Relaxed structures: Pnma SnS(100) on F-43m BP(110)

4 cells of SnS(100) on 5 of BP(110), with [001] along [001]; the film is strained by +2.3% and +1.0% in the plane and −1.0% along its normal. The learned potential PET-MAD placed the film on the substrate, for up to three pairs of terminations. DFT then relaxed up to 6 Å on each side of the interface, with the rest of the substrate held and the rest of the film rigid, and the same atoms of each slab alone.

The interface (70 B, 70 P, 32 S and 32 Sn atoms), relaxed in r2SCAN+rVV10:
204
Lattice="0 4.527 0 -16.0052 0 0 0 0 57.6" pbc="T T F"
P -12.804 1.087 7.279
P -9.603 1.087 7.279
P -6.402 1.087 7.279
P -3.201 1.087 7.279
P 0 1.087 7.279
B -14.404 2.029 7.75
B -11.203 2.029 7.75
B -8.002 2.029 7.75
B -4.801 2.029 7.75
B -1.599 2.029 7.75
B -12.804 0.004 8.998
B -9.603 0.004 8.998
B -6.402 0.004 8.998
B -3.201 0.004 8.998
B 0 0.004 8.998
P -14.405 3.427 9.021
P -11.204 3.427 9.021
P -8.002 3.427 9.021
P -4.801 3.427 9.021
P -1.6 3.427 9.021
P -12.803 1.128 10.618
P -9.602 1.128 10.618
P -6.401 1.128 10.618
P -3.2 1.128 10.618
P 0.001 1.128 10.618
B -14.404 2.262 10.631
B -11.203 2.262 10.631
B -8.002 2.262 10.631
B -4.801 2.262 10.631
B -1.599 2.262 10.631
B -12.804 0 12.225
B -9.603 0 12.225
B -6.402 0 12.225
B -3.201 0 12.225
B 0 0 12.225
P -14.405 3.395 12.225
P -11.204 3.395 12.225
P -8.003 3.395 12.225
P -4.802 3.395 12.225
P -1.601 3.395 12.225
P -12.804 1.132 13.825
P -9.603 1.132 13.825
P -6.402 1.132 13.825
P -3.201 1.132 13.825
P 0 1.132 13.825
B -14.405 2.264 13.825
B -11.204 2.264 13.825
B -8.003 2.264 13.825
B -4.802 2.264 13.825
B -1.601 2.264 13.825
B -12.804 0 15.425
B -9.603 0 15.425
B -6.402 0 15.425
B -3.201 0 15.425
B 0 0 15.425
P -14.405 3.395 15.425
P -11.204 3.395 15.425
P -8.003 3.395 15.425
P -4.802 3.395 15.425
P -1.601 3.395 15.425
P -12.804 1.132 17.026
P -9.603 1.132 17.026
P -6.402 1.132 17.026
P -3.201 1.132 17.026
P 0 1.132 17.026
B -14.405 2.264 17.026
B -11.204 2.264 17.026
B -8.003 2.264 17.026
B -4.802 2.264 17.026
B -1.601 2.264 17.026
B -12.804 0 18.627
B -9.603 0 18.627
B -6.402 0 18.627
B -3.201 0 18.627
B 0 0 18.627
P -14.405 3.395 18.627
P -11.204 3.395 18.627
P -8.003 3.395 18.627
P -4.802 3.395 18.627
P -1.601 3.395 18.627
P -12.804 1.132 20.227
P -9.603 1.132 20.227
P -6.402 1.132 20.227
P -3.201 1.132 20.227
P 0 1.132 20.227
B -14.405 2.264 20.227
B -11.204 2.264 20.227
B -8.003 2.264 20.227
B -4.802 2.264 20.227
B -1.601 2.264 20.227
B -12.804 0 21.828
B -9.603 0 21.828
B -6.402 0 21.828
B -3.201 0 21.828
B 0 0 21.828
P -14.405 3.395 21.828
P -11.204 3.395 21.828
P -8.003 3.395 21.828
P -4.802 3.395 21.828
P -1.601 3.395 21.828
P -12.809 1.133 23.428
P -9.602 1.139 23.397
P -6.395 1.132 23.435
P -0.002 1.129 23.449
B -14.408 2.266 23.434
B -11.21 2.26 23.405
B -7.994 2.261 23.409
B -4.798 2.268 23.443
P -3.202 1.128 23.453
B -1.602 2.267 23.45
B -12.8 0.002 25.032
B -6.403 0.004 25.046
P -14.397 3.393 25.042
P -11.206 3.401 24.98
P -7.996 3.401 24.989
B -9.601 4.515 24.957
B -3.206 0.001 25.08
P -4.81 3.393 25.061
P -1.602 3.396 25.07
B -16.002 4.526 25.072
P -9.603 1.146 26.503
B -11.177 2.274 26.546
P -12.752 1.133 26.645
B -14.37 2.244 26.641
B -8.025 2.272 26.56
P -15.987 1.144 26.685
P -6.448 1.13 26.667
P -3.22 1.144 26.699
B -4.837 2.252 26.676
B -1.599 2.259 26.686
B -9.608 0.018 28.039
P -14.337 3.423 28.187
P -11.099 3.354 28.162
P -8.108 3.371 28.168
B -12.704 4.488 28.24
P -4.87 3.41 28.256
P -1.596 3.422 28.267
B -15.963 4.524 28.28
B -6.498 4.498 28.282
B -3.237 4.519 28.294
Sn -9.544 1.655 29.658
S -12.376 0.628 30.009
S -6.819 0.647 30.055
S -15.855 0.711 30.081
S -3.312 0.709 30.088
Sn -13.951 2.436 30.502
Sn -5.189 2.445 30.659
Sn -1.58 2.46 30.691
S -10.114 2.627 31.813
S -7.01 0.783 33.441
Sn -13.514 2.914 33.385
S -3.056 0.618 33.514
S -15.036 0.785 33.485
Sn -4.961 2.306 33.827
Sn -8.662 2.664 33.816
Sn -1.196 2.267 33.876
Sn -14.961 3.83 36.333
Sn -10.96 3.83 36.333
Sn -6.958 3.83 36.333
Sn -2.957 3.83 36.333
S -12.96 1.015 36.679
S -8.959 1.015 36.679
S -4.958 1.015 36.679
S -0.957 1.015 36.679
S -14.961 3.279 38.912
S -10.96 3.279 38.912
S -6.958 3.279 38.912
S -2.957 3.279 38.912
Sn -12.96 1.567 39.258
Sn -8.959 1.567 39.258
Sn -4.957 1.567 39.258
Sn -0.956 1.567 39.258
Sn -14.961 0.361 41.859
Sn -10.96 0.361 41.859
Sn -6.959 0.361 41.859
Sn -2.957 0.361 41.859
S -12.961 3.176 42.205
S -8.96 3.176 42.205
S -4.958 3.176 42.205
S -0.957 3.176 42.205
S -14.962 0.914 44.438
S -10.961 0.914 44.438
S -6.96 0.914 44.438
S -2.958 0.914 44.438
Sn -12.961 2.626 44.785
Sn -8.96 2.626 44.785
Sn -4.959 2.626 44.785
Sn -0.958 2.626 44.785
Sn -14.972 3.765 47.43
Sn -10.97 3.765 47.43
Sn -6.969 3.765 47.43
Sn -2.968 3.765 47.43
S -12.969 0.954 47.778
S -8.967 0.954 47.778
S -4.966 0.954 47.778
S -0.965 0.954 47.778
S -14.967 3.207 49.97
S -10.966 3.207 49.97
S -6.965 3.207 49.97
S -2.964 3.207 49.97
Sn -12.967 1.485 50.327
Sn -8.966 1.485 50.327
Sn -4.964 1.485 50.327
Sn -0.963 1.485 50.327

The strained slab of Pnma SnS(100) alone (32 S and 32 Sn atoms), relaxed in r2SCAN+rVV10:
64
Lattice="0 4.527 0 -16.0052 0 0 0 0 33.6" pbc="T T F"
Sn -6.956 0.469 7.05
Sn -14.96 0.469 7.051
Sn -10.959 0.47 7.051
Sn -2.955 0.468 7.051
S -12.959 3.281 7.399
S -8.958 3.281 7.397
S -4.956 3.28 7.399
S -0.955 3.279 7.4
S -14.959 1.006 9.588
S -10.958 1.006 9.588
S -6.957 1.006 9.587
S -2.956 1.006 9.588
Sn -12.959 2.722 9.945
Sn -8.957 2.723 9.943
Sn -4.956 2.721 9.945
Sn -0.955 2.721 9.946
Sn -14.955 3.877 12.574
Sn -10.954 3.877 12.574
Sn -6.952 3.877 12.574
Sn -2.951 3.877 12.574
S -12.954 1.062 12.92
S -8.953 1.062 12.92
S -4.952 1.062 12.92
S -0.95 1.062 12.92
S -14.955 3.325 15.153
S -10.953 3.325 15.153
S -6.952 3.325 15.153
S -2.951 3.325 15.153
Sn -12.954 1.613 15.499
Sn -8.953 1.613 15.499
Sn -4.951 1.613 15.499
Sn -0.95 1.613 15.499
Sn -14.955 0.408 18.1
Sn -10.954 0.408 18.1
Sn -6.952 0.408 18.1
Sn -2.951 0.408 18.1
S -12.955 3.223 18.447
S -8.953 3.223 18.447
S -4.952 3.223 18.447
S -0.951 3.223 18.447
S -14.956 0.961 20.679
S -10.955 0.961 20.679
S -6.954 0.961 20.679
S -2.952 0.961 20.679
Sn -12.955 2.673 21.026
Sn -8.954 2.673 21.026
Sn -4.952 2.673 21.026
Sn -0.951 2.673 21.026
Sn -14.965 3.812 23.672
Sn -10.964 3.812 23.672
Sn -6.963 3.812 23.672
Sn -2.962 3.812 23.672
S -12.962 1.001 24.019
S -8.961 1.001 24.019
S -4.96 1.001 24.019
S -0.958 1.001 24.019
S -14.961 3.253 26.211
S -10.96 3.253 26.211
S -6.958 3.253 26.211
S -2.957 3.253 26.211
Sn -12.961 1.532 26.568
Sn -8.959 1.532 26.568
Sn -4.958 1.532 26.568
Sn -0.957 1.532 26.568
